Relaxed structures: Cu2HfS3

In Cu2HfS3, a fraction x of the S atoms was replaced by Se. Every composition used one cell of 12 atoms with 6 of these sites, and the atoms and the lattice relaxed.

Cu2HfS3 (P21/m), relaxed in PBEsol (GPAW):
{"group": "P2_1/m", "cell": {"a": 6.087, "b": 3.642, "c": 10.013, "beta": 94.16}, "sites": [["Cu", "2e", 0.0471, 0.75, 0.4095], ["Cu", "2e", 0.3543, 0.25, 0.7436], ["Hf", "2e", 0.0065, 0.25, 0.1713], ["S", "2e", 0.2139, 0.75, 0.623], ["S", "2e", 0.2262, 0.25, 0.9499], ["S", "2e", 0.277, 0.75, 0.2457]]}

Cu2HfSeS2 (P21/m), relaxed in PBEsol (GPAW):
{"group": "P2_1/m", "cell": {"a": 6.334, "b": 3.691, "c": 10.097, "beta": 93.55}, "sites": [["Cu", "2e", 0.0473, 0.75, 0.4101], ["Cu", "2e", 0.3285, 0.25, 0.7378], ["Hf", "2e", 0.01, 0.25, 0.1724], ["S", "2e", 0.1999, 0.75, 0.6222], ["S", "2e", 0.2077, 0.25, 0.9438], ["Se", "2e", 0.295, 0.75, 0.2452]]}

Cu2HfSe2S (P21/m), relaxed in PBEsol (GPAW):
{"group": "P2_1/m", "cell": {"a": 6.061, "b": 3.72, "c": 10.254, "beta": 92.06}, "sites": [["Cu", "2e", 0.0152, 0.75, 0.4075], ["Cu", "2e", 0.3813, 0.25, 0.7425], ["Hf", "2e", 0.0165, 0.75, 0.8223], ["S", "2e", 0.2478, 0.75, 0.2435], ["Se", "2e", 0.2508, 0.25, 0.9565], ["Se", "2e", 0.2612, 0.75, 0.6052]]}

Cu2HfSe3 (P21/m), relaxed in r2SCAN (VASP):
{"group": "P2_1/m", "cell": {"a": 6.38, "b": 3.808, "c": 10.523, "beta": 92.36}, "sites": [["Cu", "2e", 0.0259, 0.75, 0.4104], ["Cu", "2e", 0.3585, 0.25, 0.7392], ["Hf", "2e", 0.0091, 0.75, 0.8214], ["Se", "2e", 0.2282, 0.25, 0.9473], ["Se", "2e", 0.234, 0.75, 0.6128], ["Se", "2e", 0.2655, 0.75, 0.2453]]}

Cu2HfSe3 (P21/m), relaxed in PBEsol (GPAW):
{"group": "P2_1/m", "cell": {"a": 6.276, "b": 3.77, "c": 10.357, "beta": 92.0}, "sites": [["Cu", "2e", 0.0155, 0.75, 0.4084], ["Cu", "2e", 0.3555, 0.25, 0.7385], ["Hf", "2e", 0.0168, 0.75, 0.8216], ["Se", "2e", 0.2377, 0.25, 0.9526], ["Se", "2e", 0.2486, 0.75, 0.6053], ["Se", "2e", 0.2643, 0.75, 0.2433]]}
